Relaxed crystal structures

LiMo2SbO8 (C2/c), relaxed in r2SCAN:
{"group": "C2/c", "cell": {"a": 21.667, "b": 4.944, "c": 5.559, "beta": 100.35}, "sites": [["Li", "4c", 0.25, 0.25, 0], ["Mo", "8f", 0.1387, 0.2481, 0.2825], ["Sb", "4e", 0, 0.6901, 0.25], ["O", "8f", 0.0526, 0.4097, 0.1175], ["O", "8f", 0.1048, 0.0457, 0.4873], ["O", "8f", 0.1612, 0.454, 0.9549], ["O", "8f", 0.2102, 0.0933, 0.2811]]}

LiIn2SbO6 (Pmn21), relaxed in r2SCAN:
{"group": "Pmn2_1", "cell": {"a": 8.939, "b": 5.357, "c": 5.1}, "sites": [["Li", "2a", 0, 0.1351, 0.605], ["Sb", "2a", 0, 0.7484, 0.0439], ["In", "4b", 0.1984, 0.254, 0.0537], ["O", "2a", 0, 0.0643, 0.2458], ["O", "2a", 0, 0.4308, 0.847], ["O", "4b", 0.1502, 0.9234, 0.8118], ["O", "4b", 0.162, 0.5977, 0.2568]]}

LiSc2SbO6 (Pmn21), relaxed in r2SCAN:
{"group": "Pmn2_1", "cell": {"a": 8.752, "b": 5.26, "c": 5.067}, "sites": [["Li", "2a", 0, 0.1409, 0.61], ["Sb", "2a", 0, 0.75, 0.0528], ["Sc", "4b", 0.199, 0.2556, 0.0596], ["O", "2a", 0, 0.0722, 0.2498], ["O", "2a", 0, 0.4254, 0.8602], ["O", "4b", 0.1549, 0.9237, 0.821], ["O", "4b", 0.1647, 0.5944, 0.268]]}

LiSc2SbO6 (Pmn21), relaxed in PBEsol:
{"group": "Pmn2_1", "cell": {"a": 8.719, "b": 5.255, "c": 5.073}, "sites": [["Li", "2a", 0, 0.1425, 0.61], ["Sb", "2a", 0, 0.7503, 0.0537], ["Sc", "4b", 0.199, 0.2557, 0.0604], ["O", "2a", 0, 0.0745, 0.2502], ["O", "2a", 0, 0.4238, 0.8615], ["O", "4b", 0.1559, 0.9256, 0.8212], ["O", "4b", 0.1658, 0.593, 0.2695]]}

LiFe2SbO6 (Pmn21), relaxed in r2SCAN:
{"group": "Pmn2_1", "cell": {"a": 8.47, "b": 5.128, "c": 4.909}, "sites": [["Li", "2a", 0, 0.1503, 0.615], ["Sb", "2a", 0, 0.7491, 0.0613], ["Fe", "4b", 0.2002, 0.2566, 0.0674], ["O", "2a", 0, 0.0794, 0.2536], ["O", "2a", 0, 0.4201, 0.868], ["O", "4b", 0.1616, 0.9256, 0.822], ["O", "4b", 0.1694, 0.5838, 0.2862]]}

LiCr2SbO6 (Pmn21), relaxed in r2SCAN:
{"group": "Pmn2_1", "cell": {"a": 8.373, "b": 5.135, "c": 4.821}, "sites": [["Li", "2a", 0, 0.1397, 0.615], ["Sb", "2a", 0, 0.7463, 0.0616], ["Cr", "4b", 0.1882, 0.2531, 0.0612], ["O", "2a", 0, 0.0839, 0.2529], ["O", "2a", 0, 0.4135, 0.8622], ["O", "4b", 0.1622, 0.9277, 0.8202], ["O", "4b", 0.1691, 0.5783, 0.2872]]}

LiMgSbO4 (C2/m), relaxed in r2SCAN:
{"group": "C2/m", "cell": {"a": 10.435, "b": 5.793, "c": 4.814, "beta": 92.63}, "sites": [["Sb", "2c", 0, 0, 0.5], ["Sb", "2b", 0, 0.5, 0], ["Mg", "4e", 0.25, 0.25, 0], ["Li", "4i", 0.319, 0, 0.5418], ["O", "4i", 0.3407, 0, 0.1796], ["O", "4i", 0.8392, 0, 0.2755], ["O", "8j", 0.0812, 0.2563, 0.2568]]}

LiCoSbO4 (C2/m), relaxed in r2SCAN:
{"group": "C2/m", "cell": {"a": 10.666, "b": 5.73, "c": 4.799, "beta": 93.02}, "sites": [["Sb", "2c", 0, 0, 0.5], ["Sb", "2b", 0, 0.5, 0], ["Co", "4e", 0.25, 0.25, 0], ["Li", "4i", 0.3167, 0, 0.5472], ["O", "4i", 0.3433, 0, 0.1828], ["O", "4i", 0.8385, 0, 0.2748], ["O", "8j", 0.0794, 0.256, 0.2585]]}

LiZnSbO4 (C2/m), relaxed in r2SCAN:
{"group": "C2/m", "cell": {"a": 10.627, "b": 5.759, "c": 4.853, "beta": 93.15}, "sites": [["Sb", "2c", 0, 0, 0.5], ["Sb", "2b", 0, 0.5, 0], ["Zn", "4e", 0.25, 0.25, 0], ["Li", "4i", 0.3185, 0, 0.5421], ["O", "4i", 0.3406, 0, 0.177], ["O", "4i", 0.839, 0, 0.2858], ["O", "8j", 0.0769, 0.258, 0.2588]]}

LiMgSbO4 (C2/m), relaxed in r2SCAN:
{"group": "C2/m", "cell": {"a": 10.317, "b": 6.098, "c": 4.943, "beta": 84.22}, "sites": [["Mg", "2c", 0, 0, 0.5], ["Mg", "2b", 0, 0.5, 0], ["Sb", "4e", 0.25, 0.25, 0], ["Li", "4i", 0.3549, 0, 0.5553], ["O", "4i", 0.3237, 0, 0.204], ["O", "4i", 0.8162, 0, 0.222], ["O", "8j", 0.0882, 0.2586, 0.2416]]}

LiMgSbO4 (Imma), relaxed in r2SCAN:
{"group": "Imma", "cell": {"a": 5.97, "b": 6.191, "c": 8.407}, "sites": [["Sb", "4a", 0, 0, 0], ["Li", "4d", 0.25, 0.25, 0.75], ["Mg", "4e", 0, 0.25, 0.3574], ["O", "8h", 0, 0.9886, 0.227], ["O", "8i", 0.2269, 0.25, 1.0019]]}

LiMgSbO4 (Imma), relaxed in r2SCAN:
{"group": "Imma", "cell": {"a": 6.016, "b": 6.135, "c": 8.593}, "sites": [["Sb", "4a", 0, 0, 0], ["Mg", "4d", 0.25, 0.25, 0.75], ["Li", "4e", 0, 0.25, 0.3526], ["O", "8h", 0, 0.9801, 0.2249], ["O", "8i", 0.2249, 0.25, 0.9979]]}

LiIn2SbO6 (P21), relaxed in r2SCAN:
{"group": "P2_1", "cell": {"a": 6.362, "b": 4.948, "c": 7.715, "beta": 78.25}, "sites": [["Sb", "2a", 0.0792, 0, 0.157], ["In", "2a", 0.586, 0.0037, 0.1598], ["In", "2a", 0.2462, 0.0156, 0.5401], ["Li", "2a", 0.2956, 0.5646, 0.2946], ["O", "2a", 0.283, 0.2026, 0.272], ["O", "2a", 0.8269, 0.2157, 0.2602], ["O", "2a", 0.4928, 0.2533, 0.613], ["O", "2a", 0.9642, 0.2663, 0.6291], ["O", "2a", 0.6596, 0.2838, 0.9435], ["O", "2a", 0.1249, 0.2672, 0.9507]]}

LiIn2SbO6 (R3), relaxed in r2SCAN:
{"group": "R3", "cell": {"a": 5.365, "c": 14.27}, "sites": [["Sb", "3a", 0, 0, 0.16], ["Li", "3a", 0, 0, 0.3748], ["In", "3a", 0, 0, 0.6545], ["In", "3a", 0, 0, 0.8661], ["O", "9b", 0.2834, 0.9891, 0.2521], ["O", "9b", 0.6737, 0.9655, 0.7595]]}

LiIn2SbO6 (Pc), relaxed in r2SCAN:
{"group": "Pn", "cell": {"a": 8.878, "b": 5.417, "c": 5.013, "beta": 90.33}, "sites": [["Li", "2a", 0.99, 0.1285, 0.62], ["In", "2a", -0.0075, 0.7453, 0.0649], ["Sb", "2a", 0.1824, 0.2523, 0.0666], ["In", "2a", 0.7986, 0.2558, 0.0746], ["O", "2a", 0.0072, 0.09, 0.2617], ["O", "2a", 0.0042, 0.3997, 0.8667], ["O", "2a", 0.1564, 0.9543, 0.8229], ["O", "2a", 0.8297, 0.925, 0.7938], ["O", "2a", 0.1688, 0.5559, 0.2858], ["O", "2a", 0.8219, 0.5897, 0.3155]]}
